Relaxed point defects in ZnCa4O5 (R-3m)

Each is one defect in a periodic cell, named by the atoms that it adds and removes. Nearby atoms may have rearranged, and its site needn't be the most stable one. Unless it was free, the lattice is the bulk crystal's, which may come from another functional.

One O vacancy (Ca36O44Zn9, charge +2), loosely relaxed in r2SCAN:
89
Lattice="-4.9916 -8.6457 0 4.9916 -8.6457 0 -1.6639 0.9606 13.3942" pbc="T T T"
Zn -0.011 -11.532 0.007
Zn 3.326 -11.526 0.004
Zn 1.662 -8.638 0.004
Zn -3.329 -5.766 0.005
Zn 0.005 -5.767 0.005
Zn 3.313 -5.769 0.009
Zn -1.454 -8.519 0.072
Zn 4.771 -8.519 0.07
Zn 1.658 -3.129 0.073
O -1.715 -10.544 1.017
O -3.328 -7.742 1.022
O 0.047 -1.892 1.017
O -0.017 -13.459 1.114
O 1.671 -10.549 1.112
O -1.649 -4.813 1.115
O 0.02 -7.677 1.167
O 3.304 -7.674 1.17
O 1.661 -4.829 1.169
Ca 0.006 -15.359 2.527
Ca -1.655 -12.487 2.528
Ca 1.661 -12.486 2.493
Ca -3.328 -9.606 2.465
Ca 0.004 -9.619 2.524
Ca 3.323 -9.616 2.528
Ca -1.674 -6.717 2.525
Ca 1.661 -6.725 2.548
Ca -0.014 -3.839 2.527
O -1.657 -14.405 3.902
O -3.33 -11.526 3.879
O -0.003 -11.528 3.888
O 1.661 -8.659 3.902
O -4.991 -8.648 3.876
O -1.666 -8.649 3.879
O -3.329 -5.763 3.888
O -0.013 -5.759 3.901
O -1.667 -2.883 3.888
Ca 0 -13.447 5.309
Ca -1.67 -10.565 5.3
Ca 1.661 -10.571 5.31
Ca -3.333 -7.693 5.299
Ca -0.004 -7.686 5.306
Ca 3.331 -7.69 5.309
Ca -1.668 -4.802 5.308
Ca 1.659 -4.802 5.305
Ca 0.002 -1.916 5.3
O -1.668 -12.487 6.709
O -3.328 -9.608 6.705
O -0.005 -9.607 6.709
O -4.993 -6.723 6.707
O -1.672 -6.729 6.703
O 1.666 -6.727 6.703
O -3.331 -3.843 6.714
O -0.001 -3.835 6.704
O -1.667 -0.963 6.708
Ca -1.672 -14.409 8.078
Ca -3.333 -11.531 8.08
Ca -0.006 -11.526 8.095
Ca -4.994 -8.645 8.091
Ca -1.664 -8.641 8.08
Ca 1.657 -8.641 8.08
Ca -3.324 -5.765 8.08
Ca -0.002 -5.763 8.082
Ca -1.662 -2.885 8.081
O -0.001 -13.45 9.518
O -1.669 -10.566 9.52
O 1.663 -10.566 9.519
O -0.002 -7.692 9.494
O -1.671 -4.798 9.495
O 1.67 -4.798 9.494
O -3.36 -7.703 9.552
O 3.356 -7.702 9.55
O -0.001 -1.882 9.553
Ca -3.249 -9.65 10.833
Ca -4.992 -6.632 10.83
Ca -1.746 -1.005 10.832
Ca -1.671 -12.494 10.901
Ca -0.004 -9.596 10.905
Ca -1.652 -6.717 10.863
Ca 1.651 -6.717 10.862
Ca 0.003 -3.853 10.863
Ca -3.32 -3.847 10.903
O 1.695 -8.618 12.249
O -1.667 -14.452 12.254
O -3.358 -11.508 12.257
O 0.001 -11.528 12.256
O -1.699 -8.615 12.252
O -3.32 -5.804 12.252
O 0.002 -5.757 12.281
O -1.621 -2.863 12.251

One O vacancy (Ca36O44Zn9, charge +1, atomic moments summing to 0.4 μB), loosely relaxed in r2SCAN:
89
Lattice="-4.9916 -8.6457 0 4.9916 -8.6457 0 -1.6639 0.9606 13.3942" pbc="T T T"
Zn -0.004 -11.531 0.005
Zn -1.514 -8.556 0.04
Zn 1.663 -8.646 0.002
Zn 4.841 -8.557 0.039
Zn -3.328 -5.765 0.004
Zn 0.001 -5.763 0.001
Zn 3.327 -5.764 0.002
Zn 1.661 -3.057 0.038
Zn -1.665 -2.882 0.004
O -0.005 -13.454 1.131
O -1.663 -10.57 1.09
O 1.667 -10.559 1.128
O -3.327 -7.687 1.09
O -1.657 -4.809 1.13
O 0 -1.923 1.088
O 0.002 -7.688 1.153
O 3.325 -7.687 1.152
O 1.663 -4.808 1.154
Ca 0.006 -15.364 2.521
Ca -1.657 -12.486 2.523
Ca 1.664 -12.487 2.501
Ca -3.33 -9.605 2.455
Ca 0.002 -9.615 2.522
Ca 3.327 -9.615 2.522
Ca -1.672 -6.717 2.523
Ca 1.662 -6.724 2.522
Ca -0.011 -3.839 2.523
O -1.661 -14.408 3.902
O -3.329 -11.522 3.888
O 0 -11.529 3.898
O 1.663 -8.651 3.901
O -4.99 -8.647 3.892
O -1.67 -8.649 3.888
O -3.332 -5.761 3.901
O -0.006 -5.762 3.906
O -1.67 -2.882 3.901
Ca -0.002 -13.445 5.31
Ca -1.669 -10.565 5.299
Ca 1.658 -10.569 5.31
Ca -3.329 -7.69 5.299
Ca -0.005 -7.691 5.301
Ca 3.325 -7.686 5.306
Ca -1.671 -4.8 5.307
Ca 1.665 -4.798 5.301
Ca 0.002 -1.92 5.299
O -0.002 -15.371 6.7
O -1.667 -12.485 6.705
O 1.658 -12.486 6.708
O -3.331 -9.605 6.699
O -0.005 -9.608 6.706
O 3.326 -9.606 6.7
O -1.668 -6.726 6.699
O 1.66 -6.724 6.697
O -0.002 -3.84 6.698
Ca -1.67 -14.409 8.081
Ca -3.333 -11.527 8.083
Ca -0.005 -11.525 8.095
Ca -4.995 -8.645 8.097
Ca -1.667 -8.644 8.083
Ca 1.659 -8.642 8.083
Ca -3.328 -5.763 8.082
Ca -0.003 -5.762 8.085
Ca -1.665 -2.882 8.083
O -0.003 -13.457 9.509
O -1.675 -10.563 9.509
O 1.668 -10.563 9.507
O -3.342 -7.69 9.517
O -0.003 -7.687 9.487
O 3.337 -7.691 9.517
O -1.669 -4.8 9.488
O 1.665 -4.8 9.488
O -0.003 -1.906 9.518
Ca -1.667 -12.49 10.892
Ca -3.291 -9.627 10.87
Ca -0.003 -9.601 10.896
Ca -4.993 -6.68 10.867
Ca -1.656 -6.718 10.869
Ca 1.653 -6.719 10.868
Ca 0 -3.851 10.869
Ca -3.327 -3.844 10.892
Ca -1.706 -0.982 10.871
O -1.671 -8.626 12.248
O 1.669 -8.627 12.248
O -1.677 -14.425 12.255
O -3.343 -11.531 12.255
O 0.001 -11.526 12.252
O -3.314 -5.779 12.253
O 0.002 -5.76 12.271
O -1.645 -2.888 12.252

One Ca vacancy (Ca35O45Zn9, charge -2), loosely relaxed in r2SCAN:
89
Lattice="-4.9916 -8.6457 0 4.9916 -8.6457 0 -1.6639 0.9606 13.3942" pbc="T T T"
Zn -1.632 -14.385 0.007
Zn -0.006 -11.524 0.007
Zn 1.666 -8.689 0.006
Zn -3.327 -5.771 0.006
Zn -0.024 -5.744 0.006
Zn -1.658 -2.878 0.006
Zn -3.329 -11.396 0.12
Zn -4.894 -8.699 0.114
Zn -1.766 -8.703 0.116
O -1.589 -10.613 1.027
O -3.329 -7.6 1.022
O -0.075 -1.966 1.025
O -0.017 -7.701 1.138
O 3.343 -7.699 1.138
O 1.663 -4.788 1.142
O -0.023 -13.465 1.166
O 1.664 -10.548 1.161
O -1.644 -4.818 1.162
Ca 0.032 -15.439 2.512
Ca 1.663 -12.489 2.481
Ca -1.708 -12.428 2.514
Ca -0.076 -9.598 2.515
Ca 3.406 -9.599 2.514
Ca -1.695 -6.794 2.51
Ca 1.663 -6.725 2.491
Ca 0.043 -3.782 2.512
O -1.664 -14.412 3.896
O 0 -11.529 3.901
O 1.664 -8.648 3.895
O -3.327 -5.765 3.9
O -0.002 -5.764 3.896
O -1.664 -2.884 3.899
O -3.331 -11.648 4.001
O -5.096 -8.585 3.999
O -1.558 -8.583 4.003
Ca -1.702 -10.545 5.227
Ca -3.331 -7.728 5.23
Ca 0.035 -1.896 5.23
Ca -0.01 -13.456 5.28
Ca 1.665 -10.555 5.281
Ca 0.018 -7.676 5.309
Ca 3.314 -7.679 5.309
Ca -1.654 -4.808 5.284
Ca 1.663 -4.821 5.306
O 0 -15.358 6.712
O -1.656 -12.494 6.707
O 1.663 -12.488 6.682
O -3.328 -9.606 6.696
O 0.008 -9.611 6.708
O 3.318 -9.613 6.714
O -1.665 -6.715 6.706
O 1.666 -6.723 6.743
O -0.008 -3.845 6.707
Ca -1.663 -14.409 8.104
Ca -3.33 -11.526 8.077
Ca -0.004 -11.525 8.066
Ca -4.991 -8.645 8.082
Ca -1.665 -8.641 8.078
Ca 1.664 -8.644 8.102
Ca -3.323 -5.77 8.078
Ca -0.004 -5.76 8.106
Ca -1.656 -2.882 8.078
O 0.006 -13.448 9.477
O -1.666 -10.564 9.47
O 1.667 -10.569 9.476
O -3.331 -7.687 9.487
O -0.004 -7.683 9.486
O 3.336 -7.688 9.497
O -1.663 -4.801 9.484
O 1.662 -4.797 9.485
O 0.002 -1.915 9.488
Ca -1.656 -12.484 10.876
Ca -3.32 -9.608 10.904
Ca 0 -9.612 10.875
Ca -4.99 -6.717 10.909
Ca -1.668 -6.728 10.918
Ca 1.668 -6.725 10.918
Ca -3.328 -3.84 10.876
Ca 0.002 -3.834 10.918
Ca -1.67 -0.964 10.909
O -1.675 -14.374 12.207
O -3.298 -11.548 12.207
O -1.63 -8.653 12.208
O -4.991 -8.644 12.244
O 1.631 -8.649 12.205
O -3.315 -5.731 12.21
O -1.682 -2.902 12.211
O 0.004 -11.526 12.265
O 0.002 -5.759 12.257

One Zn vacancy (Ca36O45Zn8, charge -2), loosely relaxed in r2SCAN:
89
Lattice="-4.9916 -8.6457 0 4.9916 -8.6457 0 -1.6639 0.9606 13.3942" pbc="T T T"
Zn 1.709 -8.646 -0.001
Zn -0.002 -5.764 0
O -0.001 -7.678 1.145
O -1.653 -4.819 1.142
O 1.654 -4.811 1.142
O -0.002 -13.434 1.173
O -1.655 -10.572 1.173
O 1.654 -10.581 1.171
O -3.174 -7.6 1.193
O 3.168 -7.598 1.188
O -0.003 -2.102 1.193
Ca -0.004 -15.423 2.374
Ca -3.378 -9.582 2.38
Ca 3.371 -9.58 2.379
Ca -1.676 -12.494 2.487
Ca 1.677 -12.498 2.488
Ca 0.002 -9.598 2.487
Ca -1.634 -6.709 2.526
Ca 1.633 -6.708 2.525
Ca -0.003 -3.879 2.526
O -1.664 -14.409 3.914
O -3.325 -11.53 3.913
O -0.001 -11.531 3.906
O -1.663 -8.652 3.912
O -4.995 -8.646 3.867
O 1.663 -8.649 3.913
O -3.333 -5.764 3.911
O -1.669 -2.882 3.912
O 0 -5.767 3.97
Ca 0 -13.459 5.278
Ca -1.669 -10.565 5.273
Ca 1.67 -10.564 5.277
Ca -3.335 -7.687 5.268
Ca 0.001 -7.695 5.311
Ca 3.333 -7.689 5.276
Ca -1.674 -4.8 5.311
Ca 1.671 -4.802 5.312
Ca -0.004 -1.916 5.268
O -1.661 -12.494 6.694
O 1.663 -12.488 6.693
O -3.338 -9.602 6.681
O 0.005 -9.608 6.694
O 3.329 -9.601 6.694
O -4.995 -6.732 6.695
O -1.67 -6.725 6.693
O 1.672 -6.732 6.706
O -0.006 -3.838 6.691
Ca -1.663 -14.415 8.118
Ca -3.338 -11.532 8.075
Ca 0.008 -11.534 8.076
Ca -4.996 -8.645 8.113
Ca -1.668 -8.638 8.077
Ca 1.669 -8.646 8.12
Ca -3.336 -5.766 8.109
Ca 0.005 -5.765 8.114
Ca -1.664 -2.875 8.11
O -1.667 -10.567 9.416
O 0.004 -13.451 9.478
O 1.668 -10.569 9.477
O -3.328 -7.679 9.473
O -0.003 -7.679 9.474
O 3.329 -7.685 9.519
O -1.665 -4.803 9.482
O 1.661 -4.804 9.475
O -0.003 -1.924 9.474
Ca -1.664 -12.452 10.863
Ca -3.299 -9.621 10.863
Ca -0.034 -9.622 10.861
Ca -1.666 -6.737 10.902
Ca -3.339 -3.833 10.901
Ca 0.012 -3.837 10.9
Ca -5.036 -6.752 11.01
Ca 1.711 -6.753 11.015
Ca -1.663 -0.908 11.01
O -1.662 -14.229 12.198
O -3.318 -11.517 12.247
O -0.012 -11.516 12.248
O -4.837 -8.733 12.199
O -1.665 -8.655 12.246
O 1.507 -8.737 12.197
O -0.01 -5.756 12.217
O -3.317 -5.749 12.217
O -1.659 -2.894 12.217
Zn -1.664 -10.57 13.391
Zn 1.69 -10.512 13.392
Zn -3.388 -7.687 13.392
Zn -5.02 -4.855 13.392
Zn 1.683 -4.843 13.393
Zn -0.032 -1.87 13.393

One Zn vacancy (Ca36O45Zn8, charge -1, atomic moments summing to 0.9 μB), loosely relaxed in r2SCAN:
89
Lattice="-4.9916 -8.6457 0 4.9916 -8.6457 0 -1.6639 0.9606 13.3942" pbc="T T T"
Zn 0 -11.531 0.008
Zn 3.349 -11.484 0.001
Zn -1.71 -8.649 -0.001
Zn 1.64 -2.845 0.001
O -0.001 -7.689 1.124
O -1.66 -4.816 1.126
O 1.659 -4.811 1.128
O 0 -13.442 1.171
O -1.654 -10.573 1.172
O 1.653 -10.578 1.17
O -3.157 -7.594 1.16
O 3.154 -7.594 1.155
O -0.003 -2.113 1.169
Ca -0.006 -15.424 2.385
Ca -3.372 -9.586 2.392
Ca 3.366 -9.583 2.394
Ca -1.672 -12.495 2.498
Ca 1.671 -12.494 2.501
Ca 0.003 -9.605 2.505
Ca -1.632 -6.71 2.543
Ca 1.634 -6.71 2.54
Ca -0.002 -3.881 2.538
O -1.661 -14.417 3.901
O -3.329 -11.527 3.903
O -0.003 -11.534 3.908
O -1.669 -8.651 3.901
O -4.992 -8.646 3.856
O 1.667 -8.648 3.903
O -3.336 -5.774 3.897
O -1.664 -2.879 3.903
O 0.001 -5.767 3.96
Ca -0.001 -13.462 5.281
Ca -1.671 -10.563 5.276
Ca 1.67 -10.562 5.279
Ca -3.335 -7.691 5.275
Ca 0.001 -7.698 5.313
Ca 3.332 -7.691 5.28
Ca -1.674 -4.802 5.314
Ca 1.673 -4.804 5.313
Ca -0.003 -1.913 5.274
O -1.662 -12.493 6.693
O 1.663 -12.488 6.692
O -3.337 -9.603 6.685
O 0.004 -9.609 6.695
O 3.329 -9.602 6.694
O -4.995 -6.732 6.693
O -1.669 -6.725 6.693
O 1.671 -6.73 6.703
O -0.004 -3.839 6.692
Ca -1.662 -14.418 8.112
Ca -3.338 -11.53 8.074
Ca 0.008 -11.533 8.074
Ca -5 -8.642 8.106
Ca -1.667 -8.637 8.075
Ca 1.67 -8.642 8.112
Ca -3.337 -5.767 8.106
Ca 0.005 -5.768 8.111
Ca -1.666 -2.872 8.105
O -1.667 -10.566 9.428
O -0.001 -13.453 9.486
O 1.67 -10.559 9.489
O -3.334 -7.683 9.483
O 0.003 -7.681 9.487
O 3.327 -7.684 9.532
O -1.663 -4.799 9.481
O 1.664 -4.806 9.486
O -0.005 -1.916 9.486
Ca -3.3 -9.622 10.847
Ca -0.034 -9.623 10.845
Ca -1.663 -12.452 10.851
Ca -1.669 -6.727 10.885
Ca -3.336 -3.837 10.888
Ca 0.007 -3.836 10.891
Ca -5.031 -6.746 10.996
Ca 1.708 -6.747 11
Ca -1.662 -0.908 11
O -1.663 -14.217 12.223
O -4.823 -8.736 12.229
O 1.49 -8.739 12.23
O -3.316 -5.752 12.22
O -0.012 -5.757 12.217
O -1.663 -2.887 12.22
O -3.322 -11.518 12.261
O -0.005 -11.516 12.265
O -1.667 -8.644 12.265
Zn 0.033 -7.685 13.391
Zn -5.013 -4.843 13.39
Zn -1.665 -4.8 13.386
Zn 1.679 -4.832 13.389

One interstitial O atom (Ca36O46Zn9, charge -2), loosely relaxed in r2SCAN:
91
Lattice="-4.9916 -8.6457 0 4.9916 -8.6457 0 -1.6639 0.9606 13.3942" pbc="T T T"
Zn 0.07 -17.164 0.01
Zn -1.527 -14.405 0.022
Zn 0.074 -11.648 0.019
Zn -1.736 -8.528 0.018
Zn -0.138 -5.771 0.024
Zn -1.717 -3.017 0.033
Zn -3.328 -11.531 0.102
O 1.674 -11.054 1.049
O -1.705 -10.598 1.137
O -0.424 -7.451 1.056
O 3.746 -7.444 1.05
O 1.665 -4.764 1.139
O 0.041 -1.96 1.14
O 0.018 -13.459 1.176
O -3.333 -7.666 1.174
O -1.68 -4.823 1.178
O 1.663 -8.647 1.553
Ca 0.012 -9.596 2.412
Ca 3.314 -9.601 2.408
Ca 1.663 -6.745 2.413
Ca -1.656 -12.494 2.515
Ca -3.329 -9.599 2.51
Ca -0.006 -3.853 2.516
Ca 0.051 -15.341 2.6
Ca 1.664 -12.547 2.603
Ca -1.719 -6.699 2.604
O -1.654 -14.397 3.944
O -3.328 -11.528 3.921
O -0.009 -11.547 3.943
O -4.974 -8.646 3.94
O -1.686 -8.648 3.942
O -0.011 -5.75 3.945
O -1.654 -2.902 3.942
O -3.33 -5.764 4.044
O 1.666 -8.647 4.148
Ca -0.014 -13.442 5.346
Ca -1.658 -10.562 5.292
Ca 1.666 -10.564 5.306
Ca -3.328 -7.703 5.349
Ca 0.003 -7.688 5.309
Ca 3.326 -7.69 5.311
Ca 1.663 -4.811 5.291
Ca -0.007 -1.916 5.293
Ca -1.65 -4.796 5.351
O -1.675 -12.481 6.714
O -3.332 -9.616 6.718
O -0.016 -9.617 6.726
O -4.988 -6.729 6.737
O -1.666 -6.726 6.733
O 1.662 -6.704 6.726
O -3.324 -3.842 6.738
O 0.008 -3.833 6.717
O -1.643 -0.976 6.734
Ca -1.675 -14.411 8.085
Ca -3.336 -11.521 8.104
Ca -0.005 -11.514 8.087
Ca -4.995 -8.662 8.113
Ca -1.659 -8.653 8.106
Ca 1.664 -8.645 8.091
Ca -3.319 -5.767 8.094
Ca 0.004 -5.762 8.106
Ca -1.65 -2.874 8.115
O -0.001 -13.447 9.422
O -1.678 -10.561 9.48
O 1.677 -10.557 9.472
O -3.327 -7.701 9.476
O 0.002 -7.685 9.471
O 3.327 -7.696 9.471
O -1.65 -4.796 9.478
O 1.653 -4.791 9.476
O 0.003 -1.921 9.535
Ca -1.659 -12.491 10.834
Ca -4.99 -6.718 10.831
Ca -3.332 -3.843 10.833
Ca 0.004 -9.629 10.879
Ca -1.682 -6.716 10.88
Ca 1.684 -6.711 10.873
Ca -1.673 -0.953 10.949
Ca -3.32 -9.601 10.952
Ca -0.002 -3.852 10.951
O -1.591 -14.367 12.126
O 0.001 -11.611 12.127
O -3.396 -5.719 12.126
O -1.634 -8.631 12.181
O 1.64 -8.62 12.175
O 0 -5.797 12.182
O -3.281 -11.556 12.258
O -4.991 -8.581 12.258
O -1.714 -2.905 12.257
Zn 0.017 -7.689 13.132
Zn -0.001 -13.446 13.381

One interstitial O atom (Ca36O46Zn9, charge -1, atomic moments summing to 0.9 μB), loosely relaxed in r2SCAN:
91
Lattice="-4.9916 -8.6457 0 4.9916 -8.6457 0 -1.6639 0.9606 13.3942" pbc="T T T"
Zn 0.042 -17.137 0.014
Zn -1.539 -14.388 0.044
Zn 1.669 -14.372 0.004
Zn 0.023 -11.609 0.017
Zn -1.692 -8.502 0.025
Zn -0.121 -5.745 0.044
Zn -1.66 -2.981 0.021
Zn -3.33 -11.521 0.067
O 1.689 -11.016 1.073
O -1.688 -10.605 1.148
O 3.626 -7.462 1.119
O -0.299 -7.449 1.123
O 1.663 -4.806 1.142
O 0.021 -1.965 1.147
O 0.036 -13.439 1.174
O -3.326 -7.66 1.169
O -1.7 -4.802 1.175
O 1.636 -8.984 1.391
Ca 1.661 -6.862 2.365
Ca -1.675 -12.522 2.521
Ca -3.333 -9.607 2.503
Ca -0.067 -9.621 2.512
Ca 3.373 -9.617 2.485
Ca 0.007 -3.878 2.523
Ca 0.05 -15.339 2.598
Ca 1.664 -12.551 2.638
Ca -1.715 -6.694 2.604
O -1.661 -14.415 3.931
O -3.329 -11.53 3.916
O -0.013 -11.54 3.943
O -4.972 -8.647 3.935
O -1.692 -8.646 3.944
O -0.004 -5.767 3.936
O -1.653 -2.892 3.942
O -3.329 -5.758 4.034
O 1.663 -8.642 4.056
Ca -1.672 -10.57 5.312
Ca 1.667 -10.558 5.32
Ca 0.005 -7.684 5.313
Ca 3.324 -7.687 5.311
Ca 1.664 -4.819 5.285
Ca 0.002 -1.921 5.31
Ca -0.02 -13.445 5.352
Ca -3.332 -7.697 5.355
Ca -1.646 -4.796 5.356
O -1.675 -12.481 6.713
O -3.329 -9.613 6.716
O -0.011 -9.611 6.716
O -4.994 -6.724 6.727
O -1.663 -6.722 6.725
O 1.663 -6.711 6.716
O -3.326 -3.838 6.726
O 0.01 -3.835 6.713
O -1.651 -0.967 6.72
Ca -1.669 -14.406 8.083
Ca -3.335 -11.519 8.105
Ca -0.002 -11.517 8.089
Ca -4.992 -8.652 8.107
Ca -1.663 -8.645 8.101
Ca 1.666 -8.643 8.089
Ca -3.327 -5.761 8.091
Ca 0.004 -5.757 8.097
Ca -1.653 -2.871 8.11
O -0.002 -13.444 9.447
O -1.671 -10.557 9.48
O 1.674 -10.556 9.476
O -3.332 -7.688 9.477
O 0.004 -7.68 9.469
O 3.334 -7.688 9.471
O -1.657 -4.787 9.476
O 1.658 -4.784 9.474
O 0.001 -1.916 9.523
Ca -1.691 -6.702 10.844
Ca 1.698 -6.698 10.836
Ca -3.335 -3.838 10.849
Ca -1.661 -12.482 10.85
Ca -3.324 -9.594 10.936
Ca 0.005 -9.626 10.87
Ca -4.991 -6.715 10.858
Ca 0 -3.841 10.934
Ca -1.663 -0.946 10.934
O -1.619 -14.371 12.174
O -0.003 -11.576 12.167
O -1.642 -8.61 12.182
O 1.657 -8.602 12.178
O 0.005 -5.789 12.173
O -3.368 -5.728 12.172
O -3.293 -11.541 12.269
O -4.989 -8.594 12.267
O -1.705 -2.898 12.264
Zn 0.02 -7.61 13.011

One interstitial Ca atom (Ca37O45Zn9, charge +2), loosely relaxed in r2SCAN:
91
Lattice="-4.9916 -8.6457 0 4.9916 -8.6457 0 -1.6639 0.9606 13.3942" pbc="T T T"
Ca 0 -11.37 0.039
Zn -1.597 -8.623 0.002
Zn 1.625 -8.631 0.004
Zn -0.004 -5.656 0.013
Zn -3.465 -11.297 0.065
Zn -2.699 -5.829 0.066
Zn 2.686 -5.836 0.068
Zn -1.535 -2.656 0.07
O -0.006 -7.643 1.147
O -3.304 -7.524 1.106
O 3.287 -7.523 1.106
O -1.775 -10.459 1.19
O 1.769 -10.458 1.194
O -1.568 -4.726 1.214
O 1.566 -4.731 1.213
O 0 -1.775 1.176
O -0.004 -13.288 1.453
Ca -0.005 -15.28 2.584
Ca -1.732 -12.402 2.608
Ca 1.727 -12.402 2.607
Ca -3.338 -9.478 2.568
Ca -0.001 -9.531 2.593
Ca 3.339 -9.476 2.561
Ca -1.635 -6.67 2.618
Ca 1.626 -6.669 2.619
Ca 0.002 -3.745 2.599
O -1.691 -14.351 3.941
O -0.001 -11.451 3.926
O -3.347 -11.428 3.941
O -4.995 -8.552 3.926
O -1.655 -8.58 3.93
O 1.656 -8.579 3.927
O -3.307 -5.707 3.937
O -0.002 -5.695 3.947
O -1.645 -2.781 3.937
Ca 0.001 -13.39 5.316
Ca -1.665 -10.51 5.329
Ca 1.664 -10.506 5.327
Ca -3.328 -7.628 5.336
Ca 3.324 -7.629 5.336
Ca -1.661 -4.742 5.34
Ca 1.654 -4.741 5.343
Ca -0.002 -1.846 5.334
Ca 0.001 -7.634 5.353
O 0.001 -15.327 6.696
O -1.663 -12.442 6.709
O 1.669 -12.437 6.697
O -3.327 -9.559 6.708
O 0.002 -9.563 6.707
O 3.322 -9.56 6.711
O -1.662 -6.684 6.702
O 1.658 -6.683 6.705
O -0.01 -3.787 6.708
Ca -3.35 -11.487 8.048
Ca 0.02 -11.489 8.045
Ca -1.664 -14.401 8.05
Ca -4.999 -8.611 8.075
Ca -1.664 -8.614 8.069
Ca 1.669 -8.612 8.08
Ca -3.317 -5.73 8.066
Ca -0.013 -5.729 8.073
Ca -1.666 -2.839 8.087
O 0.04 -13.446 9.433
O 1.624 -4.8 9.437
O -1.667 -10.537 9.479
O 1.654 -10.542 9.51
O -3.33 -7.694 9.466
O 0 -7.693 9.468
O 3.328 -7.665 9.481
O -1.664 -4.751 9.476
O 0.004 -1.894 9.509
Ca -1.662 -12.511 10.593
Ca -3.34 -9.581 10.829
Ca 0.003 -9.58 10.824
Ca -4.953 -6.727 10.829
Ca -1.664 -6.7 10.789
Ca 1.626 -6.732 10.83
Ca -3.322 -3.815 10.843
Ca -0.009 -3.809 10.846
Ca -1.669 -0.916 10.862
O -1.664 -14.579 12.098
O -1.668 -8.546 12.164
O -3.221 -5.775 12.189
O -0.102 -5.775 12.179
O -0.122 -11.86 12.279
O -3.206 -11.848 12.272
O 1.62 -8.652 12.252
O -4.969 -8.645 12.253
O -1.669 -2.809 12.303
Zn -1.674 -13.058 13.157
Zn -1.647 -16.218 13.384

One interstitial Zn atom (Ca36O45Zn10, charge +2), loosely relaxed in r2SCAN:
91
Lattice="-4.9916 -8.6457 0 4.9916 -8.6457 0 -1.6639 0.9606 13.3942" pbc="T T T"
Zn -1.62 -2.883 0.014
Zn 1.605 -2.893 0.013
Zn -0.004 -9.738 0.328
O -1.66 -4.802 1.13
O 1.651 -4.81 1.128
O 0.005 -1.932 1.133
O -0.002 -13.531 1.216
O -1.59 -10.557 1.196
O 1.615 -10.52 1.187
O -0.024 -7.854 1.151
O -3.378 -7.653 1.189
O 3.37 -7.66 1.192
Ca -3.321 -9.613 2.549
Ca -1.655 -6.727 2.548
Ca 1.646 -6.732 2.543
Ca 0 -3.843 2.546
Ca -0.001 -15.38 2.592
Ca -1.671 -12.498 2.556
Ca 1.668 -12.486 2.551
Ca 3.334 -9.612 2.557
Ca 0 -9.609 2.85
O -1.682 -14.417 3.918
O -3.325 -11.528 3.907
O -4.986 -8.662 3.92
O -3.312 -5.765 3.917
O -0.002 -5.775 3.902
O -1.664 -2.884 3.908
O 0 -11.567 3.967
O -1.691 -8.628 3.967
O 1.692 -8.628 3.965
Ca 0.003 -13.458 5.324
Ca -3.331 -7.685 5.336
Ca 3.334 -7.689 5.33
Ca -1.665 -4.805 5.32
Ca 1.662 -4.804 5.313
Ca 0.002 -1.922 5.322
Ca -1.686 -10.58 5.367
Ca 1.687 -10.582 5.365
Ca -0.001 -7.662 5.373
O -1.669 -12.498 6.709
O -3.333 -9.607 6.716
O -0.001 -9.605 6.71
O -4.992 -6.723 6.707
O -1.667 -6.718 6.714
O 1.668 -6.715 6.709
O -3.323 -3.85 6.71
O 0 -3.844 6.696
O -1.656 -0.962 6.712
Ca -1.661 -14.413 8.056
Ca -3.336 -11.524 8.079
Ca 0.005 -11.524 8.077
Ca -4.991 -8.647 8.083
Ca -1.667 -8.641 8.11
Ca 1.666 -8.646 8.083
Ca -3.324 -5.761 8.082
Ca -0.007 -5.757 8.082
Ca -1.661 -2.879 8.085
O 0.004 -13.443 9.477
O -1.663 -10.592 9.474
O 1.682 -10.568 9.496
O -3.35 -7.667 9.479
O 0.022 -7.669 9.474
O 3.328 -7.683 9.487
O -1.663 -4.769 9.492
O 1.655 -4.803 9.475
O -0.019 -1.928 9.498
Ca -1.669 -12.524 10.774
Ca -3.356 -9.618 10.839
Ca 0.023 -9.618 10.835
Ca -5.009 -6.706 10.802
Ca -1.664 -6.673 10.831
Ca 1.681 -6.711 10.802
Ca -3.33 -3.83 10.857
Ca 0 -3.838 10.862
Ca -1.66 -0.948 10.868
O -1.663 -8.616 11.904
O -1.667 -14.401 12.266
O -3.329 -11.566 12.256
O -0.017 -11.558 12.259
O -4.994 -8.597 12.281
O 1.677 -8.614 12.27
O 0.025 -5.751 12.269
O -3.352 -5.725 12.266
O -1.665 -2.862 12.252
Zn -1.682 -11.174 13.279
Zn -3.704 -7.4 13.326
Zn 0.393 -7.441 13.323
Zn -6.649 -7.684 13.391
Zn 1.634 -4.85 13.393
Zn -4.982 -4.814 13.392
Zn -1.668 -4.681 13.391
